Relaxed surfaces of HfSn3Mg2I14 (P1)

Miller indices refer to the conventional cell with roughly a = 11.4 Å, b = 11.4 Å, c = 7.6 Å, alpha = 90.0°, beta = 90.0°, gamma = 120.0°. A slab's termination, or an adsorbate's site, needn't be the most stable one. Unless it was free, the lattice is the bulk crystal's, which may come from another functional.

A (001) slab (2 Hf, 28 I, 4 Mg and 6 Sn atoms), relaxed in r2SCAN with the first 14 atoms held:
40
Lattice="11.4548 0 0 -5.677 10.2218 0 0 0 25.9291" pbc="T T F"
I 8.624 0.374 11.026
I 2.488 6.539 11.044
I 6.397 7.763 10.983
I 5.426 3.878 11.112
I -1.884 5.071 11.079
I -0.964 9.116 11.081
I 1.379 1.902 11.258
I 6.267 0.766 14.671
I -1.16 2.493 14.699
I 3.189 4.242 14.847
I 6.883 5.685 14.855
I -0.388 6.987 14.895
I 3.702 8.212 14.905
I -3.588 9.669 14.866
I 6.485 0.716 7.479
I -0.956 2.47 7.526
I 3.393 4.2 7.682
I 7.08 5.659 7.682
I -0.201 6.953 7.725
I 3.891 8.165 7.735
I -3.393 9.647 7.708
Sn 8.05 2.662 9.254
Mg -2.578 7.406 9.34
Mg 1.471 8.804 9.299
Sn 0.545 4.268 9.43
Hf 4.802 6.041 9.397
Sn 3.715 1.321 9.452
Sn 7.846 2.709 16.432
Mg -2.778 7.44 16.512
Mg 1.274 8.841 16.477
Sn 3.508 1.355 16.619
Sn 0.343 4.292 16.596
Hf 4.604 6.074 16.56
I 6.207 7.793 18.147
I 8.397 0.42 18.208
I -2.081 5.098 18.249
I 2.293 6.586 18.213
I 5.218 3.917 18.282
I -1.166 9.148 18.26
I 1.16 1.922 18.414

A (001) slab (4 Hf, 56 I, 8 Mg and 12 Sn atoms), relaxed in r2SCAN with the first 26 atoms held:
80
Lattice="11.6924 0 0 -0.5693 20.0281 0 0 0 29.3411" pbc="T T F"
Sn 3.987 1.677 12.677
Mg 0.851 4.451 12.718
Sn 9.548 11.691 12.677
Mg 6.413 14.465 12.718
Hf 8.511 2.884 12.805
Sn 9.019 7.469 12.839
Mg 1.593 8.674 12.753
Hf 2.38 12.898 12.805
Sn 2.888 17.483 12.839
Mg 7.155 18.688 12.753
Sn 4.908 6.126 12.854
Sn 10.47 16.14 12.854
I 9.242 0.652 14.395
I 1.701 2.293 14.439
I 3.111 10.666 14.395
I 7.262 12.307 14.439
I 6.317 3.387 14.524
I 10.07 4.664 14.456
I 2.307 6.43 14.493
I 10.909 9.199 14.491
I 0.187 13.401 14.524
I 3.939 14.678 14.456
I 7.868 16.444 14.493
I 4.779 19.213 14.491
I 6.555 7.885 14.671
I 0.425 17.899 14.671
I 0.615 17.459 8.425
I 3.046 4.019 10.918
I 8.618 14.011 10.927
I 8.176 9.655 10.952
I 2.083 19.7 10.982
I 7.058 1.102 11.108
I 7.584 5.031 11.106
I 3.949 8.294 11.124
I 0.932 11.071 11.11
I 1.457 14.985 11.136
I 10.808 2.652 11.156
I 0.033 6.817 11.154
I 4.692 12.641 11.167
I 5.581 16.817 11.165
I 9.464 18.307 11.162
I 8.828 14.319 18.035
I 9.427 18.452 18.037
I 3.161 4.099 18.068
I 8.32 9.787 18.066
I 1.693 15.126 18.088
I 2.176 19.719 18.105
I 7.126 1.241 18.195
I 7.679 5.177 18.227
I 4.093 8.359 18.219
I 1.12 11.189 18.15
I 4.916 12.744 18.247
I 10.913 2.776 18.251
I 0.153 6.937 18.277
I 5.535 16.97 18.292
Sn 10.442 16.226 19.604
Sn 4.098 1.826 19.818
Mg 1.768 8.785 19.836
Sn 9.828 11.688 19.816
Hf 2.55 12.994 19.833
Hf 8.612 3.021 19.892
Mg 0.933 4.582 19.855
Sn 9.106 7.567 19.938
Mg 6.531 14.473 19.914
Sn 3.114 17.546 19.886
Mg 7.245 18.924 19.865
Sn 5.013 6.224 20.012
I 9.383 0.745 21.468
I 3.213 10.777 21.484
I 0.343 13.619 21.523
I 8.036 16.548 21.487
I 1.816 2.43 21.597
I 10.171 4.781 21.586
I 2.375 6.573 21.645
I 10.993 9.409 21.602
I 7.548 12.399 21.587
I 4.142 14.722 21.582
I 4.931 19.281 21.621
I 6.439 3.463 21.663
I 6.66 8.014 21.781

A (001) slab (4 Hf, 56 I, 8 Mg and 12 Sn atoms), relaxed in r2SCAN with the first 26 atoms held:
80
Lattice="11.6924 0 0 -0.5693 20.0281 0 0 0 29.3411" pbc="T T F"
Sn 3.987 1.677 12.677
Mg 0.851 4.451 12.718
Sn 9.548 11.691 12.677
Mg 6.413 14.465 12.718
Hf 8.511 2.884 12.805
Sn 9.019 7.469 12.839
Mg 1.593 8.674 12.753
Hf 2.38 12.898 12.805
Sn 2.888 17.483 12.839
Mg 7.155 18.688 12.753
Sn 4.908 6.126 12.854
Sn 10.47 16.14 12.854
I 9.242 0.652 14.395
I 1.701 2.293 14.439
I 3.111 10.666 14.395
I 7.262 12.307 14.439
I 6.317 3.387 14.524
I 10.07 4.664 14.456
I 2.307 6.43 14.493
I 10.909 9.199 14.491
I 0.187 13.401 14.524
I 3.939 14.678 14.456
I 7.868 16.444 14.493
I 4.779 19.213 14.491
I 6.555 7.885 14.671
I 0.425 17.899 14.671
I 0.598 17.449 8.358
I 3.045 4.017 10.917
I 8.617 14.011 10.925
I 8.177 9.655 10.951
I 2.08 19.697 10.979
I 7.059 1.099 11.107
I 7.585 5.029 11.105
I 3.95 8.296 11.123
I 0.933 11.074 11.108
I 1.461 14.992 11.133
I 10.808 2.651 11.155
I 0.034 6.817 11.153
I 4.691 12.643 11.166
I 5.583 16.818 11.164
I 9.471 18.308 11.159
I 3.162 4.101 18.09
I 8.324 9.782 18.089
I 8.83 14.32 18.06
I 1.693 15.126 18.111
I 9.432 18.451 18.057
I 2.177 19.718 18.127
I 7.129 1.239 18.219
I 4.099 8.36 18.244
I 1.121 11.186 18.176
I 10.917 2.778 18.274
I 7.682 5.178 18.253
I 0.155 6.938 18.302
I 4.919 12.748 18.272
I 5.536 16.972 18.317
Sn 10.447 16.225 19.629
Sn 4.102 1.828 19.842
Sn 9.833 11.687 19.843
Hf 8.616 3.02 19.918
Mg 0.934 4.581 19.879
Mg 1.772 8.788 19.859
Hf 2.553 12.996 19.861
Mg 6.533 14.468 19.944
Sn 3.116 17.548 19.911
Mg 7.248 18.924 19.886
Sn 5.016 6.223 20.039
Sn 9.109 7.566 19.966
I 9.386 0.742 21.491
I 3.215 10.778 21.51
I 0.339 13.62 21.546
I 8.038 16.548 21.51
I 1.821 2.43 21.622
I 10.174 4.779 21.613
I 10.994 9.41 21.63
I 7.552 12.396 21.616
I 4.143 14.724 21.608
I 4.931 19.284 21.644
I 6.439 3.46 21.687
I 2.377 6.575 21.669
I 6.663 8.011 21.809
